Relaxed structures: Bi2Se3 on Mo0.25W0.75Se2

In the stack, the two sheets are strained by up to about 3% to share a cell.

The stack (Bi32Mo7Se104W21), relaxed in r2SCAN+rVV10:
164
Lattice="17.0163 0 0 8.5081 14.7365 0 0 0 27.7758" pbc="T T F"
Se 3.645 0.701 6.972
Se 12.152 0.702 6.969
Se 9.121 1.756 6.964
Se 17.628 1.755 6.963
Se 6.079 2.811 6.967
Se 14.588 2.809 6.97
Se 3.041 3.861 6.97
Se 11.546 3.859 6.969
Se 8.509 4.915 6.975
Se 17.016 4.916 6.97
Se 5.472 5.959 6.966
Se 13.982 5.961 6.966
Se 10.936 7.019 6.963
Se 19.445 7.018 6.966
Se 7.901 8.069 6.968
Se 16.407 8.067 6.969
Se 13.374 9.125 6.967
Se 21.881 9.126 6.964
Se 10.334 10.176 6.967
Se 18.843 10.178 6.967
Se 7.294 11.228 6.972
Se 15.801 11.229 6.97
Se 12.765 12.283 6.97
Se 21.27 12.281 6.969
Se 9.726 13.329 6.966
Se 18.235 13.329 6.97
Se 15.19 14.385 6.964
Se 23.7 14.387 6.962
Mo 0.001 -0.001 8.656
W 8.506 0.003 8.658
W 5.475 1.057 8.664
W 13.975 1.05 8.664
W 2.43 2.11 8.668
Mo 10.942 2.105 8.668
W 7.903 3.153 8.668
W 16.418 3.159 8.667
Mo 4.862 4.209 8.669
W 13.366 4.213 8.669
W 10.337 5.265 8.668
W 18.838 5.259 8.668
W 7.289 6.32 8.672
Mo 15.801 6.315 8.671
W 4.261 7.368 8.657
W 12.762 7.362 8.658
Mo 9.723 8.424 8.664
W 18.228 8.429 8.665
W 6.687 9.468 8.667
W 15.202 9.474 8.668
W 12.155 10.531 8.667
Mo 20.666 10.527 8.667
W 9.122 11.578 8.669
W 17.622 11.571 8.67
Mo 14.585 12.632 8.668
W 23.09 12.637 8.667
W 11.545 13.678 8.671
W 20.06 13.684 8.671
Se 3.649 0.702 10.369
Se 12.156 0.703 10.372
Se 9.121 1.747 10.359
Se 17.626 1.744 10.358
Se 6.083 2.809 10.368
Se 14.592 2.808 10.364
Se 3.038 3.861 10.372
Se 11.545 3.86 10.372
Se 8.51 4.912 10.371
Se 17.017 4.913 10.374
Se 5.462 5.963 10.365
Se 13.973 5.965 10.365
Se 10.94 7.027 10.355
Se 19.449 7.025 10.352
Se 7.904 8.07 10.372
Se 16.411 8.068 10.372
Se 13.373 9.115 10.356
Se 21.88 9.116 10.358
Se 10.338 10.174 10.368
Se 18.848 10.176 10.368
Se 7.291 11.229 10.369
Se 15.798 11.23 10.373
Se 12.766 12.281 10.374
Se 21.272 12.279 10.374
Se 9.716 13.334 10.364
Se 18.226 13.332 10.362
Se 15.194 14.392 10.355
Se 23.705 14.394 10.354
Se 4.554 2.625 13.849
Se 13.063 2.625 13.849
Se 8.808 9.993 13.849
Se 17.316 9.993 13.848
Se 8.81 2.64 13.863
Se 17.319 2.64 13.862
Se 6.704 6.316 13.853
Se 10.945 6.292 13.868
Se 15.213 6.315 13.853
Se 19.453 6.292 13.869
Se 13.064 10.008 13.863
Se 21.573 10.008 13.863
Se 10.959 13.683 13.853
Se 15.199 13.66 13.869
Se 19.467 13.684 13.853
Se 23.707 13.66 13.869
Bi 0.311 0.169 15.364
Bi 4.557 0.17 15.363
Bi 8.819 0.169 15.365
Bi 13.065 0.17 15.363
Bi 2.437 3.853 15.368
Bi 6.689 3.854 15.361
Bi 10.945 3.854 15.368
Bi 15.197 3.854 15.361
Bi 4.564 7.537 15.365
Bi 8.811 7.538 15.363
Bi 13.073 7.537 15.365
Bi 17.319 7.538 15.363
Bi 6.691 11.222 15.368
Bi 10.943 11.222 15.361
Bi 15.199 11.222 15.367
Bi 19.451 11.222 15.36
Se 2.436 1.387 17.273
Se 6.699 1.402 17.268
Se 10.944 1.387 17.273
Se 15.207 1.402 17.268
Se 4.563 5.089 17.272
Se 8.81 5.082 17.272
Se 13.071 5.089 17.271
Se 17.318 5.082 17.272
Se 6.691 8.755 17.273
Se 10.953 8.77 17.269
Se 15.198 8.756 17.273
Se 19.461 8.77 17.268
Se 8.817 12.458 17.271
Se 13.064 12.45 17.272
Se 17.325 12.458 17.271
Se 21.572 12.45 17.272
Bi 4.563 2.625 19.186
Bi 8.812 2.624 19.182
Bi 13.072 2.625 19.186
Bi 17.32 2.624 19.182
Bi 6.69 6.312 19.181
Bi 10.946 6.309 19.181
Bi 15.198 6.312 19.181
Bi 19.454 6.309 19.181
Bi 8.818 9.993 19.186
Bi 13.066 9.993 19.182
Bi 17.326 9.993 19.186
Bi 21.574 9.993 19.182
Bi 10.944 13.68 19.181
Bi 15.2 13.677 19.181
Bi 19.452 13.68 19.18
Bi 23.708 13.677 19.181
Se 0.304 0.169 20.683
Se 4.566 0.172 20.681
Se 8.813 0.17 20.683
Se 13.074 0.172 20.681
Se 2.44 3.855 20.681
Se 6.69 3.851 20.681
Se 10.948 3.855 20.681
Se 15.198 3.851 20.681
Se 4.559 7.538 20.683
Se 8.82 7.541 20.681
Se 13.067 7.538 20.683
Se 17.328 7.541 20.681
Se 6.694 11.223 20.681
Se 10.944 11.219 20.681
Se 15.202 11.223 20.681
Se 19.453 11.219 20.681
